Relaxed structures: amorphous Si65Ca35 oxide

A learned potential made each cell by melting and quenching, and DFT then relaxed it at 0 K.

A cell of the glass, with its volume free (Ca13O61Si24), relaxed in r2SCAN+rVV10:
98
Lattice="11.1491 0 0 0 11.1491 0 0 0 11.1491" pbc="T T T"
O 10.88 3.126 0.142
O 4.657 5.982 0.108
O 2.898 3.867 0.332
O 8.213 3.717 0.525
O 9.075 1.234 0.618
O 5.517 3.534 0.557
O 7.043 10.007 0.879
Ca 1.77 2.089 1.012
Si 6.866 3.463 1.403
O 0.14 9.77 1.56
Ca 9.076 9.136 1.734
O 6.908 1.931 1.993
O 1.829 5.909 2.01
Si 8.391 1.252 2.107
Ca 3.552 7.639 2.107
O 3.781 10.047 2.131
O 0.216 0.967 2.594
O 0.583 3.548 2.579
O 6.766 4.533 2.594
O 9.596 7.3 2.647
Ca 6.012 10.351 2.846
O 8.292 11.037 2.906
O 2.831 1.314 3.032
O 9.235 2.375 3.009
Si 0.263 10.476 3.006
Si 10.823 2.357 3.246
Si 1.275 4.958 3.154
Si 3.094 10.901 3.297
O 5.458 8.288 3.459
O 1.697 10.153 3.72
Si 9.862 6.523 3.992
Si 7.339 4.867 4.071
O 8.892 5.183 4.061
O 0.185 5.688 4.087
O 2.38 4.323 4.211
O 3.9 6.457 4.206
O 10.383 10.105 4.17
O 6.564 6.169 4.581
Si 5.345 7.209 4.611
O 0.013 2.34 4.82
O 3.906 10.789 4.755
O 6.946 3.577 5.028
O 6.493 10.905 5.145
Si 3.259 5.306 5.192
Ca 8.672 11.076 5.262
Ca 2.35 1.865 5.372
O 4.867 1.851 5.449
O 9.97 7.306 5.395
Si 5.098 0.216 5.704
O 4.509 4.4 5.664
Si 5.61 3.256 5.854
O 5.146 7.563 6.191
Ca 11.108 9.151 6.156
Si 10.463 2.643 6.317
O 9.588 3.948 6.409
O 2.363 5.867 6.367
Ca 11.129 5.63 6.517
O 9.753 1.295 6.762
O 1.524 0.269 6.915
O 0.786 3.092 6.988
O 9.111 9.82 7.224
O 4.82 11.048 7.282
O 5.916 3.027 7.449
Si 5.949 7.069 7.544
O 3.234 2.914 7.595
O 6.669 5.686 7.57
O 0.457 7.596 7.761
O 6.967 8.301 7.824
Ca 8.315 4.368 8.196
Si 1.745 3.199 8.306
Si 8.332 8.954 8.323
Ca 2.443 6.665 8.42
Si 1.51 0.285 8.511
Si 4.636 2.957 8.458
O 10.136 5.608 8.711
O 4.711 7.135 8.708
Ca 9.483 0.467 8.829
Si 4.456 0.044 8.861
O 1.681 4.609 9.015
Si 10.653 7.093 9.009
O 2.908 10.774 9.141
O 1.487 1.837 9.185
O 9.334 8.037 9.197
O 4.706 1.589 9.309
O 0.35 10.633 9.29
O 4.589 4.229 9.417
O 8.983 2.539 9.451
O 7.835 9.999 9.527
O 5.313 10.322 9.876
O 0.503 7.205 10.292
Si 4.733 7.36 10.347
O 6.175 8.04 10.643
Si 6.596 9.631 10.568
O 3.371 8.083 10.796
Ca 1.351 9.226 10.831
Si 9.362 2.714 10.999
Si 4.332 4.383 11.031
Ca 0.838 5.097 11.123

A cell of the glass, with its volume free (Ca13O63Si25), relaxed in r2SCAN+rVV10:
101
Lattice="11.2577 0 0 0 11.2577 0 0 0 11.2577" pbc="T T T"
O 9.026 10.257 0.067
Si 2.842 3.841 0.178
O 8.2 3.889 0.465
O 6.817 6.211 0.516
O 4.045 7.926 0.735
O 3.087 5.326 0.79
O 6.445 1.805 0.919
O 3.529 2.63 1.018
O 9.121 1.512 1.067
Si 7.817 2.526 1.247
O 0.997 9.04 1.169
Ca 0.126 1.986 1.409
Si 9.068 11.125 1.396
O 8.604 7.122 1.97
O 10.658 11.001 2.028
Si 7.036 6.58 2.099
Si 4.587 8.181 2.23
O 6.185 7.975 2.265
Si 0.207 9.635 2.424
O 8.007 10.834 2.543
O 2.323 0.901 2.598
Si 3.038 2.427 2.591
O 1.782 3.412 2.776
O 7.834 2.766 2.888
O 4.335 9.643 2.921
Ca 6.123 0.872 3.067
O 6.702 5.472 3.131
O 3.789 7.072 3.112
O 10.477 8.589 3.136
Si 9.591 7.199 3.263
O 4.352 2.411 3.467
O 10.447 5.929 3.557
O 1.27 10.001 3.619
Si 2.064 0.108 3.988
O 10.148 1.982 4.123
Ca 1.035 5.053 4.182
Si 8.55 2.416 4.312
Ca 5.321 4.309 4.315
O 8.522 7.697 4.424
Si 4.532 9.858 4.576
Si 3.427 7.101 4.707
Ca 8.252 10.179 4.689
O 5.939 10.536 4.819
O 7.746 1.201 4.949
O 3.361 10.995 4.877
O 1.22 1.048 5.011
O 1.84 7.113 4.982
O 8.492 3.772 5.185
Si 10.854 1.078 5.346
O 4.154 8.461 5.293
O 3.948 5.743 5.382
O 10.323 10.845 5.463
Ca 0.464 8.756 5.796
O 5.452 2.881 5.985
Si 8.559 7.406 6.033
O 1.083 4.257 6.33
O 7.856 5.998 6.415
O 10.06 7.471 6.541
Si 8.388 4.487 6.628
O 7.644 8.654 6.554
O 10.773 2.027 6.684
Ca 6.359 0.706 6.77
Ca 2.843 0.637 7.233
Si 11.206 3.534 7.2
Ca 2.609 5.759 7.207
O 9.876 4.503 7.29
O 1.551 10.051 7.336
Si 5.752 3.344 7.473
O 4.668 10.709 7.542
O 7.35 3.742 7.59
O 4.838 4.693 7.915
O 1.316 7.48 7.945
O 7.969 10.885 7.935
Si 7.651 9.314 8.09
O 5.49 2.122 8.453
Si 1.879 8.925 8.453
O 0.416 3.405 8.737
Ca 10.269 6.743 8.715
O 6.213 8.925 8.779
O 8.893 8.666 8.898
O 3.455 8.804 8.851
Si 4.79 9.814 8.898
O 2.328 1.588 9.166
Ca 9.993 10.804 9.354
Si 4.811 4.855 9.53
Si 1.023 2.268 9.763
O 0.937 9.38 9.777
O 8.526 5.855 9.863
O 4.22 6.315 9.895
O 3.684 3.805 10.047
O 6.212 4.407 10.135
O 4.811 10.632 10.254
O 11.182 1.293 10.407
Ca 4.843 1.49 10.473
Si 7.542 5.077 10.81
O 1.852 7.166 10.776
O 10.555 7.606 10.879
Ca 8.365 8.064 10.996
Si 0.702 8.297 10.997
O 1.342 3.321 11.094
Si 3.323 6.732 11.2

A cell of the glass, with its volume free (Ca13O61Si24), relaxed in r2SCAN+rVV10:
98
Lattice="11.0854 0 0 0 11.0854 0 0 0 11.0854" pbc="T T T"
O 10.274 3.617 0.088
Ca 5.5 11.025 0.336
O 3.181 10.332 0.434
Si 2.602 4.957 0.562
O 9.841 9.834 0.603
O 6 8.781 0.921
Si 2.034 0.36 0.978
O 7.572 10.938 0.984
O 1.793 6.255 1.053
Si 0.189 9.265 1.087
O 6.771 6.288 1.225
O 9.777 1.293 1.348
Si 10.128 2.836 1.481
Si 9.025 10.967 1.552
O 2.917 3.942 1.798
O 1.007 10.456 1.843
Si 5.985 7.594 1.947
O 2.692 1.318 2.132
O 11.025 7.991 2.077
O 8.915 3.623 2.239
O 0.467 2.869 2.332
Si 0.868 6.644 2.319
Si 2.091 2.752 2.614
O 4.514 7.156 2.553
O 10.947 5.506 2.709
Ca 8.796 6.223 2.947
O 9.305 10.377 3.032
O 6.985 7.796 3.247
O 6.619 2.408 3.296
Si 7.882 3.377 3.544
O 1.918 7.116 3.477
Ca 4.973 4.029 3.701
O 7.195 4.848 3.808
Si 3.529 7.063 3.859
O 2.355 3.03 4.155
Ca 11.022 4.017 4.445
O 8.95 3.151 4.729
O 3.863 5.749 4.676
O 3.502 8.477 4.684
Si 9.065 10.369 4.654
Ca 6.018 0.918 4.847
O 3.894 0.034 4.917
Si 6.958 8.263 4.859
Ca 1.099 9.156 4.93
O 5.908 9.534 4.941
O 8.451 8.879 5.026
O 8.084 0.449 5.079
O 9.756 6.002 5.113
Si 4.35 9.67 5.419
O 10.457 10.49 5.435
O 6.583 7.081 5.816
O 5.125 3.098 5.941
Ca 2.468 1.558 5.966
Ca 7.804 5.279 6.048
O 0.238 2.587 6.276
Si 10.582 6.405 6.44
Ca 9.15 1.803 6.531
O 0.163 7.84 6.493
O 0.635 5.179 6.582
O 1.67 10.415 6.698
Ca 3.78 5.014 6.805
O 4.151 9.474 7.01
Si 6.069 2.772 7.234
O 7.515 3.439 7.186
O 6.345 1.133 7.311
Si 0.806 3.691 7.295
O 2.365 3.427 7.539
O 9.493 6.135 7.694
Ca 10.552 9.755 7.677
Si 2.95 10.371 7.696
O 3.397 0.79 7.973
O 8.723 0.158 8.167
O 3.548 6.327 8.446
Si 7.22 0.513 8.632
O 5.268 3.3 8.598
O 11.03 3.603 8.676
O 2.438 9.606 9.023
Si 9.594 6.707 9.244
O 9.626 8.291 9.232
O 6.435 10.43 9.397
Ca 2.991 2.291 9.509
O 7.212 1.839 9.649
Si 4.216 6.593 9.827
O 5.859 6.627 9.812
O 10.853 5.917 9.936
Si 6.013 2.861 10.05
Si 0.115 4.345 10.097
O 8.332 6.258 10.203
O 1.683 4.179 10.545
Si 2.644 9.116 10.517
Ca 7.813 9.093 10.478
O 3.689 7.922 10.605
O 6.687 4.193 10.703
Si 6.879 5.782 10.743
O 1.503 1.182 10.839
O 4.87 2.133 10.896
O 3.97 5.368 10.936
O 1.133 8.74 10.983
